Relaxed structures: In0.5625Al0.4375P/In0.0625Al0.9375As on In0.0625Al0.9375As(001)

Each layer is strained to the substrate's lattice, and an alloy is one quasirandom cell.

Bulk In0.5625Al0.4375P, strained in its (001) plane (7 Al, 9 In and 16 P atoms), relaxed in r2SCAN+rVV10:
32
Lattice="8.0497 0 0 0 8.0497 0 0 0 11.3851" pbc="T T T"
Al 4.06 4.057 0.759
In 8.015 4.058 0.768
In 4.06 8.013 0.767
In 8.012 8.008 0.773
P 2.113 4.14 2.112
P 5.936 4.026 2.226
P 2.012 7.943 2.255
P 6.035 0 2.368
In 2.028 2.065 3.585
Al 6.021 2.061 3.591
Al 2.028 5.989 3.576
Al 6.021 5.99 3.584
P 4.025 5.934 4.892
P 8.048 5.922 4.866
P 4.136 2.112 5.006
P 7.939 2.12 4.979
Al 4.056 4.059 6.349
Al 8.018 4.057 6.343
In 4.059 8.014 6.348
In 8.01 8.013 6.346
P 2.013 4.029 7.596
P 6.036 4.142 7.712
P 2.019 0.004 7.799
P 6.024 7.946 7.916
In 2.036 2.074 9.223
In 6.018 2.071 9.224
In 2.034 5.982 9.223
Al 6.021 5.988 9.223
P 7.943 6.023 10.585
P 0.003 2.017 10.702
P 4.139 5.922 10.675
P 4.027 2.12 10.791

A superlattice of the two layers (33 Al, 24 As, 15 In and 24 P atoms), relaxed in r2SCAN:
96
Lattice="8.0497 0 0 0 8.0497 0 0 0 34.1536" pbc="T T T"
In 8.027 4.04 0.716
Al 4.042 4.041 0.769
In 4.045 8.032 0.77
In 8.027 8.031 0.765
P 2.097 4.12 2.114
P 5.95 4.023 2.195
P 2.009 7.958 2.271
P 6.037 0.004 2.351
In 2.024 2.065 3.609
Al 6.024 2.062 3.581
Al 2.024 5.986 3.567
Al 6.024 5.99 3.565
P 4.027 5.931 4.878
P 8.045 5.92 4.86
P 4.145 2.114 5.007
P 7.93 2.121 4.986
Al 4.058 4.061 6.346
Al 8.015 4.06 6.342
In 4.062 8.01 6.345
In 8.007 8.009 6.346
P 2.013 4.031 7.593
P 6.036 4.144 7.712
P 2.018 0.004 7.8
P 6.025 7.945 7.92
In 2.032 2.078 9.227
In 6.021 2.075 9.227
In 2.031 5.981 9.227
Al 6.024 5.987 9.226
P 7.94 6.011 10.596
P 0.001 2.027 10.718
P 4.141 5.919 10.67
P 4.027 2.123 10.792
Al 4.06 4.06 12.146
In 4.063 8.009 12.142
In 8.009 4.06 12.194
In 8.008 8.005 12.158
P 2.133 4.152 13.515
P 5.909 4.029 13.645
P 2.016 7.932 13.624
P 6.029 8.047 13.751
In 2.053 2.05 14.947
Al 5.995 2.045 14.989
Al 2.053 6.004 14.982
Al 5.998 6.006 14.997
P 0.003 5.915 16.231
P 7.958 2.13 16.306
P 4.117 2.012 16.444
P 4.024 6.036 16.37
Al 4.041 4.039 17.714
Al 8.034 4.042 17.69
Al 4.041 8.036 17.714
In 8.035 8.029 17.662
As 2.007 4.026 19.105
As 6.043 4.044 19.141
As 2.097 8.049 19.18
As 5.954 8.034 19.215
Al 2.022 2.029 20.549
Al 6.029 2.03 20.557
Al 2.023 6.02 20.552
Al 6.029 6.021 20.588
As 0.003 2.013 21.959
As 4.023 2.021 21.973
As 0.01 6.038 21.97
As 4.016 6.029 21.986
Al 0.003 0.002 23.382
Al 4.022 0.002 23.384
Al 0.003 4.023 23.38
Al 4.022 4.022 23.38
As 2.013 0.001 24.803
As 6.038 0 24.799
As 2.022 4.023 24.784
As 6.028 4.024 24.78
Al 2.026 2.023 26.201
Al 6.024 2.023 26.2
Al 2.027 6.026 26.202
Al 6.024 6.026 26.202
As 4.024 2.01 27.636
As 0.001 2.099 27.568
As 0.001 5.949 27.573
As 4.025 6.039 27.642
In 0.003 0.002 29.104
Al 4.023 0.003 29.061
Al 0.003 4.021 29.065
Al 4.023 4.021 29.053
As 2.019 4.02 30.483
As 6.032 4.015 30.471
As 2.136 0.002 30.601
As 5.914 0.009 30.589
Al 5.997 2.043 31.949
Al 2.055 6.006 31.941
Al 5.999 6.007 31.912
Al 2.054 2.042 31.955
As 8.036 6.05 33.239
As 8.048 1.998 33.275
As 4.027 2.123 33.417
As 4.044 5.923 33.379
